Relaxed structures: Cmc21 MoP2(010) on I4/mcm Cr5B3(101)

6 cells of MoP2(010) on 3 of Cr5B3(101), with [100] along [11-1]; the film is strained by +0.9% and −4.6% in the plane and +1.0% along its normal. The learned potential PET-MAD placed the film on the substrate, for up to three pairs of terminations. DFT then relaxed up to 6 Å on each side of the interface, with the rest of the substrate held and the rest of the film rigid, and the same atoms of each slab alone.

The interface (45 B, 75 Cr, 36 Mo and 72 P atoms), relaxed in r2SCAN+rVV10:
228
Lattice="-2.7022 5.6114 0 -13.5109 -5.6114 0 0 0 43.2" pbc="T T F"
Cr -12.511 -4.189 7.617
Cr -9.809 1.423 7.617
Cr -4.404 1.423 7.617
B -10.803 -3.06 7.955
B -8.101 2.552 7.955
B -2.696 2.552 7.955
Cr -12.456 -1.729 8.211
Cr -7.052 -1.729 8.211
Cr -4.35 3.882 8.211
B -11.413 0.136 8.334
B -6.008 0.136 8.334
B -0.604 0.136 8.334
Cr -15.319 -1.292 8.831
Cr -9.915 -1.292 8.831
Cr -4.51 -1.292 8.831
Cr -13.508 0.493 8.799
Cr -8.103 0.493 8.799
Cr -2.699 0.493 8.799
Cr -14.411 -3.462 9.067
Cr -9.007 -3.462 9.067
Cr -6.305 2.149 9.067
B -12.859 -4.89 9.497
B -10.157 0.721 9.497
B -4.753 0.722 9.497
Cr -11.772 -3.005 9.875
Cr -9.07 2.607 9.875
Cr -3.665 2.607 9.875
B -13.535 -1.686 10.106
B -8.13 -1.686 10.106
B -5.428 3.925 10.106
Cr -11.727 -0.377 10.441
Cr -6.323 -0.377 10.441
Cr -0.919 -0.377 10.441
B -10.181 -4.205 10.725
B -7.479 1.406 10.725
B -2.075 1.406 10.725
Cr -14.434 0.014 11.158
Cr -9.03 0.014 11.158
Cr -3.625 0.014 11.158
Cr -13.519 -3.893 11.309
Cr -10.817 1.718 11.309
Cr -5.413 1.718 11.309
Cr -9.887 -2.185 11.423
Cr -7.185 3.427 11.423
Cr -1.781 3.427 11.423
B -11.447 -3.594 11.871
B -8.745 2.018 11.871
B -3.341 2.018 11.871
Cr -12.588 -1.767 12.167
Cr -7.184 -1.767 12.167
Cr -4.482 3.845 12.167
B -10.803 -0.438 12.474
B -5.398 -0.438 12.474
B -2.696 5.173 12.474
Cr -12.585 0.893 12.799
Cr -7.18 0.893 12.799
Cr -1.776 0.893 12.799
B -14.149 -2.91 13.103
B -8.744 -2.91 13.103
B -6.042 2.702 13.103
Cr -12.585 -4.31 13.543
Cr -9.882 1.302 13.543
Cr -4.478 1.302 13.543
Cr -10.809 -2.603 13.662
Cr -8.107 3.009 13.662
Cr -2.702 3.009 13.662
Cr -14.445 -0.898 13.773
Cr -9.021 -0.884 13.773
Cr -3.618 -0.894 13.791
B -12.883 -2.292 14.21
B -7.458 -2.288 14.223
B -4.768 3.313 14.244
Cr -11.727 -0.496 14.502
Cr -6.313 -0.492 14.535
Cr -3.632 5.116 14.549
B -13.517 0.856 14.812
B -8.102 0.859 14.858
B -2.707 0.856 14.872
Cr -14.451 -3.419 15.154
Cr -9.017 -3.405 15.154
Cr -6.34 2.196 15.197
B -10.16 -1.597 15.453
B -4.758 -1.617 15.505
B -2.074 3.979 15.507
Cr -11.735 -3.009 15.857
Cr -9.044 2.595 15.905
Cr -3.65 2.593 15.935
Cr -13.513 -1.286 16.013
Cr -8.105 -1.252 16.015
Cr -15.276 0.382 16.12
Cr -5.397 4.331 16.074
Cr -9.879 0.412 16.187
Cr -4.47 0.388 16.201
B -11.41 -0.985 16.551
B -6.022 -0.992 16.609
B -3.339 4.625 16.637
Cr -12.558 0.813 16.78
Cr -7.222 0.796 16.925
Cr -1.832 0.826 16.976
B -13.496 -3.439 17.094
B -5.397 2.163 17.23
B -10.788 2.121 17.255
Cr -9.885 -2.154 17.454
Cr -7.164 3.509 17.617
Cr -1.775 3.482 17.567
B -14.212 -0.306 17.887
B -8.783 -0.363 17.964
B -3.353 -0.334 17.989
Cr -12.596 -1.653 18.132
Cr -7.219 -1.719 18.129
Cr -11.658 -3.872 18.303
Cr -4.466 3.921 18.313
Cr -13.575 -5.386 18.356
Cr -10.83 0.013 18.428
Cr -5.413 0.103 18.422
Cr -3.694 1.653 18.57
B -12.91 0.324 18.724
Cr -9.021 1.619 18.71
P -6.607 1.903 19.047
P -13.785 -3.307 19.138
B -2.099 0.337 19.086
B -7.583 0.11 19.156
P -5.639 -1.913 19.645
P -10.477 -2.004 19.661
P -2.568 4.181 19.755
P -11.928 0.997 20.133
Mo -3.598 -1.021 20.351
P -2.778 1.214 20.879
Mo -12.919 -4.786 21.029
P -7.534 -0.463 21.047
Mo -5.173 1.69 20.953
Mo -8.475 -2.705 21.132
Mo -14.222 -2.039 21.117
Mo -9.947 0.037 21.11
P -8.86 2.087 21.195
P -4.171 3.826 21.159
P -11.86 -2.614 21.25
P -13.373 0.131 21.386
P -6.481 3.123 22.602
P -14.106 -3.598 22.859
P -9.663 -1.588 22.89
P -15.516 -0.775 22.875
P -5.205 0.339 22.889
P -11.02 1.228 22.906
Mo -6.202 -1.827 22.972
Mo -1.668 -0.102 22.984
Mo -7.576 0.978 23.024
Mo -3.034 2.688 23.031
Mo -10.693 -3.773 23.124
Mo -12.054 -0.987 23.136
P -5.07 3.535 24.216
P -12.702 -2.991 24.344
P -8.17 -1.059 24.306
P -14.068 -0.179 24.345
P -3.655 0.71 24.295
P -9.517 1.781 24.33
P -9.791 -3.455 25.369
P -5.287 -1.584 25.369
P -11.142 -0.649 25.369
P -0.784 0.286 25.369
P -6.638 1.221 25.369
P -2.135 3.092 25.369
Mo -13.644 -3.309 26.608
Mo -9.14 -1.439 26.608
Mo -14.995 -0.504 26.608
Mo -4.637 0.431 26.608
Mo -10.491 1.367 26.608
Mo -5.988 3.237 26.608
P -11.239 -3.968 26.863
P -6.735 -2.098 26.863
P -12.59 -1.162 26.863
P -2.232 -0.227 26.863
P -8.086 0.708 26.863
P -3.583 2.578 26.863
P -13.49 -4.903 28.449
P -8.986 -3.032 28.449
P -14.841 -2.097 28.449
P -4.483 -1.162 28.449
P -10.338 -0.227 28.449
P -5.834 1.644 28.449
Mo -11.39 -2.376 28.705
Mo -6.887 -0.505 28.705
Mo -12.742 0.43 28.705
Mo -2.383 1.365 28.705
Mo -8.238 2.3 28.705
Mo -3.734 4.171 28.705
P -12.044 -4.391 29.942
P -7.54 -2.52 29.942
P -13.395 -1.585 29.942
P -3.037 -0.65 29.942
P -8.892 0.286 29.942
P -4.388 2.156 29.942
P -10.445 -2.038 30.994
P -5.941 -0.168 30.994
P -11.796 0.768 30.994
P -1.437 1.703 30.994
P -7.292 2.638 30.994
P -2.789 4.509 30.994
Mo -12.968 -4.72 32.244
Mo -8.464 -2.85 32.244
Mo -14.319 -1.915 32.244
Mo -3.961 -0.979 32.244
Mo -9.815 -0.044 32.244
Mo -5.312 1.827 32.244
P -11.896 -2.575 32.469
P -7.392 -0.704 32.469
P -13.247 0.231 32.469
P -2.889 1.166 32.469
P -8.743 2.101 32.469
P -4.24 3.972 32.469
Mo -10.728 -3.785 34.23
P -14.153 -3.49 34.183
Mo -6.224 -1.914 34.23
P -9.65 -1.62 34.183
Mo -12.079 -0.979 34.23
P -15.505 -0.685 34.183
Mo -1.721 -0.044 34.23
P -5.146 0.251 34.183
Mo -7.575 0.892 34.23
P -11.001 1.186 34.183
Mo -3.072 2.762 34.23
P -6.497 3.056 34.183
P -12.63 -2.946 35.644
P -8.126 -1.076 35.644
P -13.981 -0.141 35.644
P -3.622 0.794 35.644
P -9.477 1.73 35.644
P -4.973 3.6 35.644

The strained slab of Cmc21 MoP2(010) alone (36 Mo and 72 P atoms), relaxed in r2SCAN+rVV10:
108
Lattice="-2.7022 5.6114 0 -13.5109 -5.6114 0 0 0 30.24" pbc="T T F"
P -10.444 -2.014 7.147
P -5.94 -0.144 7.147
P -11.795 0.791 7.147
P -1.437 1.726 7.147
P -7.291 2.662 7.147
P -2.788 4.532 7.147
Mo -13.037 -4.707 8.493
Mo -8.534 -2.837 8.493
Mo -14.388 -1.901 8.493
Mo -4.03 -0.966 8.493
Mo -9.885 -0.031 8.493
Mo -5.381 1.84 8.493
P -11.938 -2.547 8.653
P -7.434 -0.677 8.653
P -13.289 0.259 8.653
P -2.93 1.194 8.653
P -8.785 2.129 8.653
P -4.282 3.999 8.653
P -14.176 -3.483 10.302
P -9.672 -1.612 10.302
P -15.527 -0.677 10.302
P -5.169 0.258 10.302
P -11.024 1.194 10.302
P -6.52 3.064 10.302
Mo -10.74 -3.756 10.519
Mo -6.237 -1.886 10.519
Mo -12.092 -0.951 10.519
Mo -1.733 -0.015 10.519
Mo -7.588 0.92 10.519
Mo -3.084 2.79 10.519
P -12.736 -2.952 11.781
P -8.232 -1.082 11.781
P -14.087 -0.146 11.781
P -3.728 0.789 11.781
P -9.583 1.724 11.781
P -5.08 3.595 11.781
P -9.822 -3.432 12.834
P -5.319 -1.562 12.834
P -11.174 -0.627 12.834
P -0.815 0.309 12.834
P -6.67 1.244 12.834
P -2.166 3.114 12.834
Mo -13.676 -3.287 14.072
Mo -9.172 -1.416 14.072
Mo -15.027 -0.481 14.072
Mo -4.668 0.454 14.072
Mo -10.523 1.389 14.072
Mo -6.019 3.26 14.072
P -11.27 -3.946 14.328
P -6.767 -2.075 14.328
P -12.621 -1.14 14.328
P -2.263 -0.205 14.328
P -8.118 0.73 14.328
P -3.614 2.601 14.328
P -13.522 -4.88 15.914
P -9.018 -3.01 15.914
P -14.873 -2.075 15.914
P -4.514 -1.139 15.914
P -10.369 -0.204 15.914
P -5.865 1.666 15.914
Mo -11.422 -2.353 16.17
Mo -6.918 -0.483 16.17
Mo -12.773 0.452 16.17
Mo -2.415 1.388 16.17
Mo -8.269 2.323 16.17
Mo -3.766 4.193 16.17
P -12.076 -4.368 17.407
P -7.572 -2.498 17.407
P -13.427 -1.562 17.407
P -3.068 -0.627 17.407
P -8.923 0.308 17.407
P -4.419 2.179 17.407
P -10.476 -2.016 18.459
P -5.973 -0.145 18.459
P -11.827 0.79 18.459
P -1.469 1.725 18.459
P -7.324 2.661 18.459
P -2.82 4.531 18.459
Mo -12.999 -4.698 19.708
Mo -8.496 -2.827 19.708
Mo -14.35 -1.892 19.708
Mo -3.992 -0.957 19.708
Mo -9.847 -0.022 19.708
Mo -5.343 1.849 19.708
P -11.927 -2.552 19.933
P -7.424 -0.682 19.933
P -13.278 0.253 19.933
P -2.92 1.189 19.933
P -8.775 2.124 19.933
P -4.271 3.994 19.933
P -14.185 -3.468 21.647
P -9.681 -1.597 21.647
P -15.536 -0.662 21.647
P -5.178 0.273 21.647
P -11.032 1.208 21.647
P -6.529 3.079 21.647
Mo -10.76 -3.762 21.694
Mo -6.256 -1.892 21.694
Mo -12.111 -0.956 21.694
Mo -1.752 -0.021 21.694
Mo -7.607 0.914 21.694
Mo -3.103 2.785 21.694
P -12.661 -2.924 23.109
P -8.158 -1.054 23.109
P -14.012 -0.118 23.109
P -3.654 0.817 23.109
P -9.509 1.752 23.109
P -5.005 3.623 23.109

The interface (45 B, 75 Cr, 36 Mo and 72 P atoms), relaxed in r2SCAN+rVV10:
228
Lattice="-2.7022 5.6114 0 -13.5109 -5.6114 0 0 0 43.2" pbc="T T F"
Cr -11.767 -2.964 7.61
Cr -9.065 2.648 7.61
Cr -3.66 2.648 7.61
B -12.865 -1.172 7.7
B -7.461 -1.172 7.7
B -4.759 4.439 7.7
Cr -14.333 -2.614 8.312
Cr -8.929 -2.614 8.312
Cr -10.857 -1.025 8.308
Cr -5.452 -1.025 8.308
Cr -6.227 2.998 8.312
Cr -2.75 4.586 8.308
Cr -12.557 0.844 8.492
Cr -7.153 0.844 8.492
Cr -1.748 0.844 8.492
B -14.187 -0.507 8.584
B -8.783 -0.508 8.584
B -3.378 -0.508 8.584
Cr -12.589 -4.293 9.121
Cr -9.887 1.318 9.121
Cr -4.482 1.318 9.121
B -10.78 -3.024 9.491
B -8.078 2.587 9.491
B -2.674 2.587 9.491
Cr -12.589 -1.676 9.798
Cr -7.184 -1.676 9.798
Cr -4.482 3.935 9.798
B -11.423 0.117 10.068
B -6.019 0.117 10.068
B -0.614 0.117 10.068
Cr -15.255 -1.265 10.477
Cr -9.85 -1.265 10.477
Cr -4.446 -1.265 10.477
Cr -13.507 0.416 10.591
Cr -8.102 0.416 10.591
Cr -2.698 0.416 10.591
Cr -14.424 -3.474 10.766
Cr -9.02 -3.474 10.766
Cr -6.318 2.138 10.766
B -12.863 -4.885 11.175
B -10.161 0.727 11.175
B -4.757 0.727 11.175
Cr -11.733 -3.072 11.491
Cr -9.03 2.539 11.491
Cr -3.626 2.539 11.491
B -13.51 -1.731 11.811
B -8.106 -1.731 11.811
B -5.404 3.88 11.811
Cr -11.729 -0.401 12.127
Cr -6.325 -0.401 12.127
Cr -3.623 5.211 12.127
B -10.171 -4.211 12.428
B -7.469 1.4 12.428
B -2.064 1.4 12.428
Cr -14.437 0 12.868
Cr -9.033 0 12.868
Cr -3.629 0 12.868
Cr -13.511 -3.904 12.987
Cr -10.809 1.708 12.987
Cr -5.404 1.708 12.987
Cr -9.882 -2.196 13.106
Cr -7.18 3.415 13.106
Cr -1.776 3.415 13.106
B -11.447 -3.596 13.546
B -8.744 2.015 13.546
B -3.34 2.015 13.546
Cr -4.472 3.814 13.842
Cr -12.577 -1.788 13.859
Cr -7.176 -1.785 13.852
B -5.409 -0.451 14.186
B -10.796 -0.446 14.181
B -2.687 5.157 14.161
Cr -12.577 0.899 14.497
Cr -7.185 0.896 14.507
Cr -1.772 0.885 14.48
B -14.141 -2.925 14.796
B -8.746 -2.907 14.805
B -6.042 2.689 14.786
Cr -12.581 -4.32 15.213
Cr -9.884 1.307 15.249
Cr -4.477 1.284 15.239
Cr -10.802 -2.601 15.376
Cr -8.101 3.022 15.355
Cr -2.684 2.977 15.365
Cr -14.431 -0.923 15.483
Cr -9.041 -0.904 15.531
Cr -3.643 -0.92 15.481
B -12.882 -2.288 15.91
B -7.481 -2.273 15.901
B -4.767 3.29 15.883
Cr -11.728 -0.489 16.229
Cr -3.6 5.067 16.176
Cr -6.332 -0.49 16.268
B -13.488 0.826 16.534
B -2.703 0.806 16.53
B -8.117 0.839 16.587
Cr -6.336 2.179 16.849
Cr -14.428 -3.489 16.856
Cr -9.019 -3.425 16.885
B -4.742 -1.656 17.292
B -10.153 -1.649 17.33
B -2.008 3.913 17.285
Cr -11.709 -3.001 17.471
Cr -3.644 2.59 17.546
Cr -9.075 2.66 17.535
Cr -15.31 0.374 17.657
Cr -5.335 4.337 17.65
Cr -13.429 -1.37 17.809
Cr -8.075 -1.326 17.771
Cr -4.512 0.335 17.847
Cr -9.959 0.37 17.847
B -3.271 4.548 18.244
B -11.445 -0.986 18.291
B -6.001 -1.019 18.36
Cr -1.687 0.701 18.535
Cr -12.583 0.807 18.607
Cr -7.12 0.843 18.662
B -13.488 -3.612 18.794
B -5.58 2.526 18.812
B -10.87 2.156 18.888
P -9.017 2.005 19.617
P -8.717 -0.455 19.725
P -14.716 0.588 19.735
P -3.994 1.654 19.686
P -2.969 -1.154 19.804
P -13.287 -2.01 19.942
Mo -10.652 0.548 20.823
Mo -9.299 -2.388 20.977
Mo -4.842 -0.328 21
Mo -13.841 -4.123 21.08
P -13.02 1.099 21.089
Mo -6.112 2.386 21.066
P -11.605 -1.666 21.223
Mo -15.222 -1.32 21.151
P -7.195 0.264 21.191
P -4.097 4.95 21.223
P -2.663 2.124 21.285
P -8.479 3.131 21.313
P -10.831 2.116 22.745
P -9.456 -0.715 22.789
P -6.337 4.022 22.832
P -13.963 -2.531 22.887
P -15.312 0.245 22.902
P -4.965 1.202 22.863
Mo -7.053 -1.35 23.049
Mo -12.871 -0.413 23.036
Mo -11.54 -3.239 23.069
Mo -2.567 0.529 23.087
Mo -8.399 1.438 23.061
Mo -3.933 3.343 23.109
P -10.894 -1.222 24.305
P -6.41 0.645 24.33
P -12.233 1.588 24.29
P -1.916 2.541 24.347
P -7.765 3.451 24.33
P -3.27 5.333 24.354
P -12.476 -3.543 25.383
P -7.972 -1.672 25.383
P -13.827 -0.737 25.383
P -3.469 0.198 25.383
P -9.323 1.133 25.383
P -4.82 3.004 25.383
Mo -14.477 -2.753 26.621
Mo -9.974 -0.883 26.621
Mo -15.829 0.053 26.621
Mo -5.47 0.988 26.621
Mo -11.325 1.923 26.621
Mo -6.821 3.794 26.621
P -11.028 -3.029 26.877
P -6.524 -1.159 26.877
P -12.379 -0.224 26.877
P -2.021 0.711 26.877
P -7.875 1.647 26.877
P -3.372 3.517 26.877
P -13.28 -3.965 28.462
P -8.777 -2.095 28.462
P -14.631 -1.16 28.462
P -4.273 -0.224 28.462
P -10.128 0.711 28.462
P -5.624 2.581 28.462
Mo -12.227 -1.816 28.718
Mo -7.724 0.054 28.718
Mo -13.579 0.99 28.718
Mo -3.22 1.925 28.718
Mo -9.075 2.86 28.718
Mo -4.571 4.73 28.718
P -10.223 -2.607 29.956
P -5.719 -0.737 29.956
P -11.574 0.199 29.956
P -1.216 1.134 29.956
P -7.07 2.069 29.956
P -2.567 3.94 29.956
P -13.173 -2.154 31.008
P -8.67 -0.284 31.008
P -14.524 0.652 31.008
P -4.166 1.587 31.008
P -10.021 2.522 31.008
P -5.517 4.393 31.008
Mo -13.803 -4.148 32.257
Mo -9.299 -2.278 32.257
Mo -15.154 -1.342 32.257
Mo -4.795 -0.407 32.257
Mo -10.65 0.528 32.257
Mo -6.146 2.399 32.257
P -11.722 -1.617 32.482
P -7.218 0.253 32.482
P -13.073 1.188 32.482
P -2.715 2.124 32.482
P -8.57 3.059 32.482
P -4.066 4.929 32.482
Mo -11.539 -3.213 34.243
P -13.968 -2.572 34.196
Mo -7.035 -1.343 34.243
P -9.464 -0.702 34.196
Mo -12.89 -0.407 34.243
P -15.319 0.234 34.196
Mo -2.531 0.528 34.243
P -4.961 1.169 34.196
Mo -8.386 1.463 34.243
P -10.816 2.104 34.196
Mo -3.883 3.334 34.243
P -6.312 3.975 34.196
P -10.988 -1.246 35.657
P -6.485 0.625 35.657
P -12.339 1.56 35.657
P -1.981 2.495 35.657
P -7.836 3.431 35.657
P -3.332 5.301 35.657

The interface (45 B, 75 Cr, 36 Mo and 72 P atoms), relaxed in r2SCAN+rVV10:
228
Lattice="-2.7022 5.6114 0 -13.5109 -5.6114 0 0 0 40.96" pbc="T T F"
B -10.704 -2.975 6.539
B -8.001 2.636 6.539
B -2.597 2.636 6.539
Cr -12.414 -1.704 6.702
Cr -7.009 -1.704 6.702
Cr -4.307 3.908 6.702
B -11.428 0.117 6.881
B -6.024 0.117 6.881
B -0.62 0.117 6.881
Cr -15.316 -1.255 7.386
Cr -9.912 -1.255 7.386
Cr -4.507 -1.255 7.386
Cr -13.451 0.441 7.351
Cr -8.047 0.441 7.351
Cr -2.643 0.441 7.351
Cr -14.477 -3.48 7.642
Cr -9.072 -3.48 7.642
Cr -6.37 2.131 7.642
B -12.845 -4.829 7.81
B -10.143 0.782 7.81
B -4.738 0.782 7.81
Cr -11.755 -3.024 8.326
Cr -9.053 2.588 8.326
Cr -3.649 2.588 8.326
B -13.525 -1.691 8.596
B -8.12 -1.691 8.596
B -5.418 3.92 8.596
Cr -11.729 -0.374 8.954
Cr -6.325 -0.374 8.954
Cr -0.921 -0.374 8.954
B -10.187 -4.213 9.24
B -7.485 1.398 9.24
B -2.081 1.398 9.24
Cr -14.459 0.026 9.637
Cr -9.054 0.026 9.637
Cr -3.65 0.026 9.637
Cr -13.508 -3.906 9.787
Cr -10.806 1.706 9.787
Cr -5.401 1.705 9.787
Cr -9.888 -2.179 9.918
Cr -7.186 3.433 9.918
Cr -1.782 3.433 9.918
B -11.449 -3.591 10.357
B -8.747 2.021 10.357
B -3.343 2.021 10.357
Cr -12.589 -1.767 10.651
Cr -7.185 -1.767 10.651
Cr -4.482 3.844 10.651
B -10.804 -0.436 10.97
B -5.399 -0.436 10.97
B -2.697 5.175 10.97
Cr -12.587 0.896 11.296
Cr -7.183 0.896 11.296
Cr -1.778 0.896 11.296
B -14.149 -2.91 11.594
B -8.744 -2.91 11.594
B -6.042 2.702 11.594
Cr -12.585 -4.31 12.034
Cr -9.882 1.302 12.034
Cr -4.478 1.302 12.034
Cr -10.809 -2.603 12.153
Cr -8.107 3.009 12.153
Cr -2.702 3.009 12.153
Cr -14.437 -0.895 12.272
Cr -9.033 -0.895 12.272
Cr -3.629 -0.895 12.272
B -12.874 -2.3 12.727
B -7.475 -2.292 12.703
B -4.764 3.318 12.715
Cr -11.737 -0.508 13.036
Cr -6.337 -0.486 13.012
Cr -3.625 5.126 13.024
B -8.114 0.855 13.336
B -2.712 0.854 13.344
B -13.501 0.838 13.361
Cr -9.033 -3.437 13.647
Cr -14.439 -3.422 13.669
Cr -6.338 2.201 13.653
B -10.168 -1.628 13.975
B -4.771 -1.603 13.958
B -2.054 4.001 13.971
Cr -11.722 -3.024 14.417
Cr -9.038 2.619 14.356
Cr -3.623 2.616 14.403
Cr -8.108 -1.308 14.517
Cr -5.413 4.348 14.499
Cr -13.497 -1.318 14.572
Cr -9.891 0.378 14.646
Cr -15.253 0.381 14.678
Cr -4.493 0.402 14.662
B -11.411 -1.009 15.133
B -6.04 -0.984 15.072
B -3.313 4.641 15.083
Cr -12.562 0.768 15.416
Cr -7.171 0.787 15.365
Cr -1.815 0.81 15.39
B -10.789 2.147 15.631
B -13.506 -3.486 15.709
B -5.413 2.132 15.679
Cr -9.869 -2.212 16.036
Cr -7.216 3.466 16.008
Cr -1.772 3.473 16.041
B -8.766 -0.278 16.324
B -3.41 -0.335 16.36
B -14.134 -0.374 16.517
Cr -4.527 3.936 16.62
Cr -12.55 -1.74 16.746
Cr -7.204 -1.678 16.702
Cr -8.968 1.787 16.746
Cr -11.589 -3.978 16.876
Cr -5.461 0.021 16.925
Cr -0.056 0.049 16.93
Cr -10.775 -0.165 17.074
Cr -3.657 1.704 17.052
B -2.141 0.235 17.444
B -7.507 0.312 17.49
Cr -8.887 -3.641 17.635
B -12.857 0.238 17.611
Cr -6.475 2.11 17.611
Cr -1.031 1.982 17.742
P -9.008 -1.399 18.166
P -2.219 3.997 18.317
P -12.524 -3.087 18.63
P -9.607 1.025 18.689
P -4.811 3.058 18.677
P -3.715 0.365 18.836
Mo -1.634 -0.401 19.642
Mo -6.206 -2.416 19.777
Mo -7.603 0.452 19.846
Mo -10.701 -4.179 19.876
P -14.533 -0.757 19.924
Mo -2.94 2.321 19.903
Mo -12.081 -1.239 19.983
P -6.62 2.582 19.982
P -14.098 -3.906 20.096
P -9.687 -1.986 20.149
P -5.287 -0.27 20.103
P -11.115 0.902 20.148
P -7.325 -1.125 21.623
P -4.151 3.581 21.61
P -11.844 -2.914 21.716
P -2.819 0.705 21.691
P -8.702 1.716 21.665
P -13.175 -0.074 21.826
Mo -12.868 -5.096 21.89
Mo -14.22 -2.276 21.912
Mo -3.892 -1.407 21.867
Mo -5.24 1.413 21.904
Mo -8.437 -3.195 21.957
Mo -9.773 -0.397 21.965
P -5.893 -0.581 23.148
P -2.745 4.12 23.122
P -10.403 -2.401 23.207
P -1.371 1.309 23.156
P -7.232 2.226 23.153
P -11.697 0.414 23.261
P -11.979 -4.779 24.228
P -7.475 -2.909 24.228
P -13.33 -1.974 24.228
P -2.971 -1.039 24.228
P -8.826 -0.103 24.228
P -4.323 1.767 24.228
Mo -11.328 -2.764 25.466
Mo -6.824 -0.893 25.466
Mo -12.679 0.042 25.466
Mo -2.321 0.977 25.466
Mo -8.176 1.912 25.466
Mo -3.672 3.783 25.466
P -13.427 -5.293 25.722
P -8.923 -3.423 25.722
P -14.777 -2.487 25.722
P -4.419 -1.552 25.722
P -10.274 -0.617 25.722
P -5.77 1.254 25.722
P -11.174 -4.357 27.308
P -6.67 -2.486 27.308
P -12.525 -1.551 27.308
P -2.167 -0.616 27.308
P -8.022 0.319 27.308
P -3.518 2.19 27.308
Mo -13.578 -3.701 27.564
Mo -9.075 -1.83 27.564
Mo -14.929 -0.895 27.564
Mo -4.571 0.04 27.564
Mo -10.426 0.976 27.564
Mo -5.922 2.846 27.564
P -9.728 -3.845 28.801
P -5.224 -1.974 28.801
P -11.079 -1.039 28.801
P -0.721 -0.104 28.801
P -6.576 0.831 28.801
P -2.072 2.702 28.801
P -12.632 -3.363 29.853
P -8.129 -1.492 29.853
P -13.983 -0.557 29.853
P -3.625 0.378 29.853
P -9.48 1.313 29.853
P -4.976 3.184 29.853
Mo -10.652 -4.175 31.103
Mo -6.148 -2.304 31.103
Mo -12.003 -1.369 31.103
Mo -1.645 -0.433 31.103
Mo -7.499 0.502 31.103
Mo -2.996 2.372 31.103
P -14.084 -3.9 31.328
P -9.58 -2.029 31.328
P -15.435 -1.094 31.328
P -5.076 -0.159 31.328
P -10.931 0.777 31.328
P -6.427 2.647 31.328
P -11.838 -2.945 33.041
P -7.334 -1.074 33.041
P -13.189 -0.139 33.041
P -2.83 0.796 33.041
P -8.685 1.731 33.041
P -4.181 3.602 33.041
Mo -12.916 -5.109 33.089
Mo -8.412 -3.239 33.089
Mo -14.267 -2.304 33.089
Mo -3.909 -1.368 33.089
Mo -9.763 -0.433 33.089
Mo -5.26 1.437 33.089
P -10.314 -2.401 34.503
P -5.81 -0.53 34.503
P -11.665 0.405 34.503
P -1.306 1.34 34.503
P -7.161 2.275 34.503
P -2.658 4.146 34.503
